Relaxed crystal structures

AlICl2 (C2/m), relaxed in r2SCAN+D4:
{"group": "C2/m", "cell": {"a": 12.754, "b": 7.53, "c": 7.465, "beta": 129.44}, "sites": [["Al", "4i", 0.1532, 0, 0.0932], ["I", "4i", 0.1964, 0, 0.8143], ["Cl", "4g", 0, 0.2129, 0], ["Cl", "4i", 0.313, 0, 0.4498]]}

AlSbI6 (C2/m), relaxed in r2SCAN+D4:
{"group": "C2/m", "cell": {"a": 15.872, "b": 13.245, "c": 7.368, "beta": 115.25}, "sites": [["Sb", "4g", 0, 0.1979, 0], ["Al", "4i", 0.2024, 0, 0.364], ["I", "4i", 0.1483, 0, 0.9819], ["I", "8j", 0.1302, 0.1576, 0.4538], ["I", "8j", 0.1136, 0.3316, 0.9275], ["I", "4i", 0.3744, 0, 0.551]]}

AlTeI7 (P-1), relaxed in r2SCAN+D4:
{"group": "P-1", "cell": {"a": 7.38, "b": 6.992, "c": 15.402, "alpha": 90.73, "beta": 102.54, "gamma": 90.48}, "sites": [["Te", "2i", 0.3234, 0.0293, 0.1906], ["Al", "2i", 0.6034, 0.6288, 0.3565], ["I", "2i", 0.1258, 0.7655, 0.0699], ["I", "2i", 0.4452, 0.2524, 0.0663], ["I", "2i", 0.0268, 0.2461, 0.2122], ["I", "2i", 0.6927, 0.7477, 0.2134], ["I", "2i", 0.2729, 0.7499, 0.3521], ["I", "2i", 0.8259, 0.7504, 0.4918], ["I", "2i", 0.6116, 0.2616, 0.3561]]}

Pt2AlIBr6 (P-1), relaxed in r2SCAN+D4:
{"group": "P-1", "cell": {"a": 5.607, "b": 5.489, "c": 21.65, "alpha": 93.52, "beta": 85.91, "gamma": 87}, "sites": [["I", "2i", 0.2286, 0.7743, 0.0008], ["Pt", "2i", 0.8775, 0.9198, 0.0801], ["Br", "2i", 0.9794, 0.6257, 0.1572], ["Br", "2i", 0.5422, 0.0603, 0.1561], ["Pt", "2i", 0.6381, 0.7579, 0.2299], ["Br", "2i", 0.7425, 0.4504, 0.3023], ["Br", "2i", 0.2956, 0.9016, 0.3018], ["Al", "2i", 0.5081, 0.7097, 0.3809], ["Br", "2i", 0.2565, 0.4921, 0.4373], ["Br", "2i", 0.7483, 0.9756, 0.4247]]}

Hg5Al2I2Br6 (P-1), relaxed in r2SCAN+D4:
{"group": "P-1", "cell": {"a": 6.769, "b": 7.003, "c": 10.803, "alpha": 82.53, "beta": 87.82, "gamma": 82.96}, "sites": [["Hg", "1a", 0, 0, 0], ["Hg", "2i", 0.8662, 0.0495, 0.7705], ["Hg", "2i", 0.7745, 0.1109, 0.527], ["I", "2i", 0.6199, 0.2006, 0.2672], ["Al", "2i", 0.7589, 0.5335, 0.2441], ["Br", "2i", 0.088, 0.4728, 0.1868], ["Br", "2i", 0.5791, 0.7391, 0.0954], ["Br", "2i", 0.7305, 0.6417, 0.4376]]}

Hg5Al2I2Cl6 (P-1), relaxed in r2SCAN+D4:
{"group": "P-1", "cell": {"a": 6.579, "b": 6.876, "c": 10.553, "alpha": 84.26, "beta": 86.78, "gamma": 82.94}, "sites": [["Hg", "1a", 0, 0, 0], ["Hg", "2i", 0.8579, 0.0593, 0.7692], ["Hg", "2i", 0.7661, 0.12, 0.5221], ["I", "2i", 0.6074, 0.2046, 0.2611], ["Al", "2i", 0.7597, 0.5382, 0.2392], ["Cl", "2i", 0.0739, 0.4736, 0.1816], ["Cl", "2i", 0.5897, 0.7296, 0.1017], ["Cl", "2i", 0.733, 0.6442, 0.4244]]}

AlICl6 (C2/m), relaxed in r2SCAN+D4:
{"group": "C2/m", "cell": {"a": 11.908, "b": 12.379, "c": 7.306, "beta": 112.9}, "sites": [["Al", "4g", 0, 0.2614, 0], ["I", "4i", 0.1621, 0, 0.3841], ["Cl", "8j", 0.1587, 0.1516, 0.093], ["Cl", "8j", 0.1666, 0.139, 0.605], ["Cl", "8j", -0.007, 0.3489, 0.2414]]}
